Relaxed structures: SrReO3

Films of SrReO3 were cut with (001), (100) or (110) faces. Each has the bulk's composition, and bare surfaces. Indices refer to the conventional cell of the ordered crystal (C2/m). The in-plane lattice was held at the bulk's, and all atoms relaxed.

SrReO3 (C2/m), relaxed in PBEsol:
{"group": "C2/m", "cell": {"a": 12.641, "b": 5.721, "c": 4.283, "beta": 103.47}, "sites": [["O", "4g", 0, 0.2838, 0], ["O", "8j", 0.1593, 0.261, 0.6876], ["Re", "4i", 0.0667, 0.5, 0.7293], ["Sr", "4i", 0.1597, 0, 0.2032]]}

The (001) surface of SrReO3 (C2/m), 12.5 Å film, relaxed in r2SCAN:
30
Lattice="5.7577 0 0 -2.8788 6.3553 0 0 0 23.9322" pbc="T T F"
O -1.373 5.024 6.533
O 1.373 5.024 6.533
Re 0 6.092 6.775
Sr 0 2.862 7.209
O 1.664 0.997 7.71
O 4.094 0.997 7.71
Sr 2.879 5.525 8.701
Re 2.879 2.116 8.902
O -1.494 3.341 9.095
O 1.494 3.341 9.095
O -1.37 6.036 10.673
O 1.37 6.036 10.673
Re 2.879 0.91 10.809
Sr 0 3.85 11.142
O 1.65 2.006 11.966
O 4.108 2.006 11.966
Sr 0 0.162 12.791
Re 2.879 3.101 13.123
O -1.509 4.33 13.26
O 1.509 4.33 13.26
O 1.494 0.67 14.837
O 4.263 0.67 14.837
Re 2.879 1.895 15.031
Sr 0 4.842 15.231
O 1.664 3.014 16.222
O 4.094 3.014 16.222
Sr 0 1.149 16.724
Re 2.879 4.274 17.157
O -1.506 5.342 17.399
O 1.506 5.342 17.399

The (001) surface of SrReO3 (C2/m), 12.5 Å film, relaxed in PBEsol:
30
Lattice="5.7209 0 0 -2.8605 6.3203 0 0 0 23.9322" pbc="T T F"
O -1.371 4.985 6.549
O 1.371 4.985 6.549
Re 0 6.057 6.799
Sr 0 2.861 7.248
O 1.649 0.991 7.726
O 4.072 0.991 7.726
Sr 2.86 5.493 8.721
Re 2.86 2.117 8.907
O -1.476 3.34 9.113
O 1.476 3.34 9.113
O -1.37 5.991 10.679
O 1.37 5.991 10.679
Re 2.86 0.902 10.815
Sr 0 3.839 11.15
O 1.634 1.995 11.966
O 4.087 1.995 11.966
Sr 0 0.15 12.782
Re 2.86 3.087 13.117
O -1.491 4.318 13.253
O 1.491 4.318 13.253
O 1.476 0.649 14.819
O 4.245 0.649 14.819
Re 2.86 1.872 15.025
Sr 0 4.817 15.211
O 1.649 2.998 16.206
O 4.072 2.998 16.206
Sr 0 1.128 16.684
Re 2.86 4.252 17.133
O -1.49 5.324 17.383
O 1.49 5.324 17.383

The (100) surface of SrReO3 (C2/m), 12.3 Å film, relaxed in r2SCAN:
20
Lattice="5.7577 0 0 0 4.2999 0 0 0 23.0742" pbc="T T F"
O 1.414 0.33 6.506
O 4.343 0.33 6.506
Sr 2.879 2.418 6.667
Re 0 4.225 7.58
O 1.232 2.844 8.453
O 4.525 2.844 8.453
Re 0 1.469 9.247
O 1.366 1.011 10.39
O 4.392 1.011 10.39
Sr 2.879 3.234 10.444
Sr 0 0.932 12.631
O 1.513 3.156 12.684
O 4.244 3.156 12.684
Re 2.879 2.697 13.827
O 1.647 1.322 14.621
O 4.111 1.322 14.621
Re 2.879 4.241 15.494
Sr 0 1.748 16.407
O 1.464 3.837 16.568
O 4.293 3.837 16.568

The (100) surface of SrReO3 (C2/m), 12.3 Å film, relaxed in PBEsol:
20
Lattice="5.7209 0 0 0 4.2825 0 0 0 23.0742" pbc="T T F"
O 1.415 0.329 6.522
O 4.306 0.329 6.522
Sr 2.86 2.408 6.699
Re 0 4.204 7.593
O 1.233 2.834 8.472
O 4.488 2.834 8.472
Re 0 1.467 9.266
O 1.366 1.002 10.406
O 4.355 1.002 10.406
Sr 2.86 3.219 10.456
Sr 0 0.931 12.618
O 1.494 3.148 12.668
O 4.226 3.148 12.668
Re 2.86 2.682 13.808
O 1.628 1.315 14.602
O 4.093 1.315 14.602
Re 2.86 4.228 15.481
Sr 0 1.742 16.375
O 1.446 3.821 16.552
O 4.275 3.821 16.552

The (110) surface of SrReO3 (C2/m), 15.6 Å film, relaxed in r2SCAN:
30
Lattice="4.2999 -0.0002 0 -1.4781 6.8186 0 0 0 27.5064" pbc="T T F"
O 0.484 4.186 6.529
Sr 0.493 1.772 7.085
O 2.923 6.128 7.421
O 2.615 1.143 8.037
Re -0.068 4.863 8.089
Re 1.511 6.3 8.873
O 0.29 3.255 9.009
O 2.821 5.072 9.649
Sr 2.433 2.632 10.322
O 2.45 0.004 10.54
O 0.334 1.949 11.705
Sr -1.072 6.172 11.964
O 2.829 3.693 12.631
O 1.017 5.529 13.311
Re -0.112 2.43 13.415
Re 1.456 3.923 14.091
O 0.328 0.824 14.196
O 2.815 2.66 14.875
Sr 2.416 0.181 15.542
O 1.01 4.405 15.802
O -1.106 6.35 16.966
Sr 3.211 3.721 17.184
O 2.823 1.281 17.858
O 1.054 3.098 18.497
Re 4.133 0.053 18.634
Re 1.412 1.491 19.418
O 3.029 5.21 19.47
O 2.721 0.226 20.085
Sr 0.851 4.582 20.422
O 0.86 2.168 20.977

The (110) surface of SrReO3 (C2/m), 15.6 Å film, relaxed in PBEsol:
30
Lattice="4.2825 0 0 -1.4718 6.7795 0 0 0 27.5064" pbc="T T F"
O 0.479 4.143 6.563
Sr 0.489 1.761 7.138
O 2.904 6.089 7.449
O 2.602 1.147 8.07
Re -0.075 4.826 8.121
Re 1.509 6.268 8.904
O 0.295 3.223 9.045
O 2.813 5.036 9.679
Sr 2.429 2.611 10.341
O 2.439 0.006 10.573
O 0.339 1.93 11.706
Sr -1.069 6.14 11.977
O 2.818 3.675 12.63
O 1.009 5.51 13.309
Re -0.115 2.41 13.415
Re 1.454 3.907 14.092
O 0.33 0.807 14.198
O 2.803 2.643 14.876
Sr 2.408 0.177 15.529
O 1 4.388 15.801
O -1.1 6.312 16.934
Sr 3.193 3.706 17.165
O 2.808 1.281 17.827
O 1.044 3.094 18.462
Re 4.113 0.049 18.602
Re 1.414 1.492 19.386
O 3.019 5.17 19.436
O 2.718 0.228 20.057
Sr 0.85 4.556 20.368
O 0.86 2.174 20.944
